Relaxed structures from a DFT study of these cases:
- the reaction Zr(C2H5)* + F* + C2H6(g) → Zr(C2H5)2* + HF(g) at a top Zr atom (originally bonded to already come out onto the surface, 6.4 Å from its site, and has 6 F) on fluorinated monoclinic ZrO2(-111), with 18.0 F per nm²
- the reaction Zr(C2H5)2* + 2 F* → Zr vacancy + ZrF2(C2H5)2(g) at a top Zr atom (originally bonded to already come out onto the surface, 6.4 Å from its site, and has 6 F) on fluorinated monoclinic ZrO2(-111), with 18.0 F per nm²
- the reaction Zr* + 4 F* → Zr vacancy + ZrF4(g) at a top Zr atom (originally bonded to already come out onto the surface, 6.4 Å from its site, and has 6 F) on fluorinated monoclinic ZrO2(-111), with 18.0 F per nm²
- the reaction Zr* + 4 F* + 2 C2H6(g) → Zr vacancy + ZrF2(C2H5)2(g) + 2 HF(g) at a top Zr atom (originally bonded to already come out onto the surface, 6.4 Å from its site, and has 6 F) on fluorinated monoclinic ZrO2(-111), with 18.0 F per nm²
- the reaction Zr(C2H5)* + F* + Zn(C2H5)2(g) → Zr(C2H5)2* + ZnF(C2H5)(g) at a top Zr atom (originally bonded to already come out onto the surface, 6.4 Å from its site, and has 6 F) on fluorinated monoclinic ZrO2(-111), with 18.0 F per nm²
- the reaction Zr* + 4 F* + 2 Zn(C2H5)2(g) → Zr vacancy + ZrF2(C2H5)2(g) + 2 ZnF(C2H5)(g) at a top Zr atom (originally bonded to already come out onto the surface, 6.4 Å from its site, and has 6 F) on fluorinated monoclinic ZrO2(-111), with 18.0 F per nm²
- a top Zr atom (originally bonded to already come out onto the surface, 6.4 Å from its site, and has 6 F) carrying 1 C2H5 (the surface has 1 F fewer) on fluorinated monoclinic ZrO2(-111), with 18.0 F per nm²
- a top Zr atom (originally bonded to already come out onto the surface, 6.4 Å from its site, and has 6 F) carrying 2 C2H5 (the surface has 2 F fewer) on fluorinated monoclinic ZrO2(-111), with 18.0 F per nm²

They can include metastable forms and reference structures, such as a clean host or a free molecule. Learned potentials proposed many of the starting structures, and made any amorphous part.

A slab (C4F46H10O48Zr36), relaxed in r2SCAN+rVV10 with the first 48 atoms held:
144
Lattice="11.9703 0 0 -4.9808 11.1149 0 0 0 30" pbc="T T F"
F 9.416 1.998 6.005
F 3.769 5.708 6.004
F -1.879 9.416 6
F 6.556 1.361 6.582
F 0.907 5.067 6.582
F 7.224 8.771 6.582
F 2.499 2.951 6.812
F 8.819 6.657 6.812
F 3.168 10.36 6.813
F -0.054 2.424 6.918
F 6.268 6.127 6.92
F 0.618 9.832 6.919
F 1.662 0.015 7.116
F 7.983 3.722 7.116
F 2.332 7.427 7.116
F 10.669 0.321 7.457
F 5.018 4.027 7.457
F -0.633 7.733 7.457
Zr 9.733 2.516 7.792
Zr 4.082 6.221 7.793
Zr -1.568 9.925 7.79
O 4.276 0.652 7.855
O -1.375 4.358 7.854
O 4.945 8.062 7.856
Zr 6.382 0.217 8.083
Zr 0.73 3.923 8.081
Zr 7.05 7.628 8.082
Zr 3.832 2.529 8.253
Zr -1.818 6.235 8.253
Zr 4.502 9.94 8.254
F 8.421 0.907 8.529
F 2.77 4.612 8.528
F -2.88 8.319 8.529
Zr 0.496 0.382 8.725
Zr 6.815 4.087 8.724
Zr 1.165 7.793 8.724
F 1.828 2.098 8.913
F 8.149 5.802 8.914
F 2.499 9.507 8.915
O 5.924 2.207 8.965
O 0.273 5.912 8.964
O 6.593 9.617 8.966
O -0.662 2.122 9.224
O 5.658 5.827 9.225
O 0.008 9.533 9.225
O 8.57 3.279 9.473
O 2.92 6.984 9.473
O -2.73 10.69 9.473
O 3.841 2.956 10.216
O -1.805 6.652 10.201
O 4.531 10.405 10.188
O 1.012 3.929 10.547
O 7.339 7.638 10.538
O 6.667 0.252 10.558
O 0.231 0.309 10.818
O 6.554 4.008 10.825
O 0.888 7.697 10.844
Zr 6.204 9.424 11.116
Zr 5.546 2.051 11.172
Zr -0.087 5.729 11.161
O 4.907 7.859 11.214
O 4.253 0.462 11.293
Zr -0.262 2.355 11.299
O -1.401 4.152 11.319
Zr 6.029 6.077 11.351
Zr 0.393 9.773 11.364
Zr 8.616 3.551 11.491
Zr 2.957 7.248 11.538
Zr -2.675 11.003 11.509
O 9.759 1.742 11.623
O 4.088 5.435 11.611
O -1.579 9.157 11.603
Zr 8.432 0.156 11.763
Zr 2.807 3.845 11.839
Zr -2.847 7.555 11.762
O 2.449 9.313 12.037
O 1.762 1.896 12.117
O 8.076 5.585 12.102
O -3.969 9.407 12.319
O 7.36 2.018 12.379
O 1.681 5.665 12.376
O 4.523 2.906 12.726
O -1.184 6.612 12.683
O 5.138 10.214 12.67
F -0.149 2.815 13.365
O 6.074 6.545 13.423
O 0.466 10.101 13.425
O 3.337 7.5 13.62
O 2.693 0.018 13.667
F 8.918 3.8 13.657
O 8.088 0.016 13.876
O -3.267 7.491 13.919
O 0.167 0.199 14.034
O 2.435 3.71 13.976
F 0.798 7.574 14.089
Zr 7.678 5.538 14.208
Zr 2.214 9.23 14.179
Zr 1.443 1.755 14.295
O 6.55 3.846 14.428
Zr -3.541 9.56 14.402
F -0.003 5.23 14.541
F 5.641 1.372 14.626
Zr 5.245 10.945 14.599
Zr 7.739 2.07 14.671
Zr 2.009 5.732 14.693
Zr -1.239 7 14.722
O 9.765 1.719 14.804
Zr 4.545 3.441 14.796
O 4.112 5.389 15.018
F 6.465 8.942 14.956
O -1.603 9.002 15.025
Zr -0.67 10.806 15.148
Zr 4.886 7.23 15.168
F 3.282 1.744 15.366
F 4.068 9.325 15.352
F 9.392 5.635 15.466
F 6.761 6.344 15.834
F 1.121 9.785 15.799
F 0.366 2.236 15.938
F 2.597 7.395 15.855
F -3.199 10.8 15.976
F 7.613 0.988 16.278
F 8.526 3.324 16.266
F 1.87 4.809 16.35
F -0.266 7.019 16.387
F 10.793 0.157 16.556
F 5.09 3.125 16.6
Zr 10.256 2.305 16.893
H -0.468 4.73 16.952
F 4.955 7.538 17.034
F -0.648 11.101 17.008
C -0.79 4.083 17.772
H 0.138 3.796 18.282
H 9.244 4.998 18.261
H 8.971 0.531 18.594
C -1.741 4.834 18.709
C 9.569 1.43 18.771
H -1.344 5.822 18.963
H 11.5 0.456 19.1
H 8.918 2.173 19.252
C 10.809 1.129 19.617
H -1.899 4.296 19.646
H -0.61 2.036 19.878
H 10.549 0.638 20.559

A slab (C4F46H10O48Zr36), relaxed in r2SCAN+rVV10 with the first 48 atoms held:
144
Lattice="11.9703 0 0 -4.9808 11.1149 0 0 0 30" pbc="T T F"
F 9.416 1.998 6.005
F 3.769 5.708 6.004
F -1.879 9.416 6
F 6.556 1.361 6.582
F 0.907 5.067 6.582
F 7.224 8.771 6.582
F 2.499 2.951 6.812
F 8.819 6.657 6.812
F 3.168 10.36 6.813
F -0.054 2.424 6.918
F 6.268 6.127 6.92
F 0.618 9.832 6.919
F 1.662 0.015 7.116
F 7.983 3.722 7.116
F 2.332 7.427 7.116
F 10.669 0.321 7.457
F 5.018 4.027 7.457
F -0.633 7.733 7.457
Zr 9.733 2.516 7.792
Zr 4.082 6.221 7.793
Zr -1.568 9.925 7.79
O 4.276 0.652 7.855
O -1.375 4.358 7.854
O 4.945 8.062 7.856
Zr 6.382 0.217 8.083
Zr 0.73 3.923 8.081
Zr 7.05 7.628 8.082
Zr 3.832 2.529 8.253
Zr -1.818 6.235 8.253
Zr 4.502 9.94 8.254
F 8.421 0.907 8.529
F 2.77 4.612 8.528
F -2.88 8.319 8.529
Zr 0.496 0.382 8.725
Zr 6.815 4.087 8.724
Zr 1.165 7.793 8.724
F 1.828 2.098 8.913
F 8.149 5.802 8.914
F 2.499 9.507 8.915
O 5.924 2.207 8.965
O 0.273 5.912 8.964
O 6.593 9.617 8.966
O -0.662 2.122 9.224
O 5.658 5.827 9.225
O 0.008 9.533 9.225
O 8.57 3.279 9.473
O 2.92 6.984 9.473
O -2.73 10.69 9.473
O 3.836 2.957 10.209
O -1.815 6.638 10.209
O 4.53 10.396 10.188
O 6.656 0.248 10.532
O 1.008 3.929 10.542
O 7.337 7.633 10.541
O 0.23 0.303 10.824
O 6.548 4.009 10.822
O 0.893 7.697 10.846
Zr 6.226 9.424 11.121
Zr 5.537 2.04 11.156
Zr -0.094 5.733 11.155
O 4.249 0.454 11.295
Zr -0.272 2.358 11.287
O 4.916 7.876 11.274
O -1.391 4.149 11.354
Zr 6.032 6.071 11.358
Zr 0.388 9.774 11.354
Zr 8.605 3.55 11.493
Zr 2.956 7.25 11.542
Zr -2.683 10.952 11.529
O 9.749 1.755 11.589
O 4.072 5.441 11.591
O -1.585 9.135 11.57
Zr 8.419 0.18 11.739
Zr 2.797 3.856 11.823
Zr -2.862 7.56 11.79
O 2.461 9.325 12.023
O 1.75 1.886 12.112
O 8.081 5.574 12.107
O 7.359 2.007 12.346
O 1.664 5.663 12.391
O -3.992 9.391 12.361
O 4.5 2.915 12.696
O -1.16 6.617 12.693
O 5.174 10.36 12.653
F -0.2 2.642 13.405
O 6.045 6.442 13.427
O 0.451 10.062 13.411
O 2.701 0.016 13.632
O 3.327 7.512 13.628
F 8.992 3.774 13.654
O 8.079 0.021 13.872
O -3.255 7.434 13.929
O 2.412 3.704 13.96
F 0.816 7.501 14.126
Zr 1.556 1.683 14.23
Zr 7.677 5.508 14.216
Zr 2.182 9.231 14.153
O 6.574 3.798 14.296
O 0.186 0.141 14.369
F 5.63 1.331 14.509
F -0.087 5.084 14.612
F 6.221 8.852 14.581
Zr -3.575 9.479 14.623
Zr 5.205 10.888 14.576
Zr 7.707 2.028 14.721
Zr 4.591 3.451 14.735
Zr 1.986 5.68 14.722
Zr -1.235 7.024 14.708
O 9.757 1.657 14.951
O 4.061 5.355 15.041
O -1.54 8.989 14.992
Zr 4.858 7.212 15.175
Zr -0.681 10.824 15.19
F 3.364 1.822 15.335
F 3.981 9.342 15.386
F 9.465 5.571 15.473
F 6.679 6.205 15.837
F 1.101 9.724 15.791
F 0.571 2.48 15.881
F 2.653 7.302 15.899
F -2.82 10.988 15.954
F 8.471 3.433 16.122
Zr -1.36 3.227 16.232
F 7.422 1.014 16.312
F 7.979 8.713 16.329
F 1.723 4.811 16.401
F -0.237 6.949 16.371
F 5.279 3.116 16.496
H 6.317 10.903 16.684
H 4.488 11.005 16.92
F 4.539 0.14 17.008
F 5.041 7.679 17.004
C 10.461 0.102 17.343
H -0.995 5.288 17.56
C 10.564 1.565 17.745
C -1.479 4.411 18.043
H 8.497 5.268 18.074
H 5.566 10.513 18.176
H -0.502 1.719 18.345
H 9.719 1.809 18.399
H -0.727 4.015 18.737
C 9.217 4.817 18.759
H 8.732 3.949 19.211
H 9.404 5.539 19.559
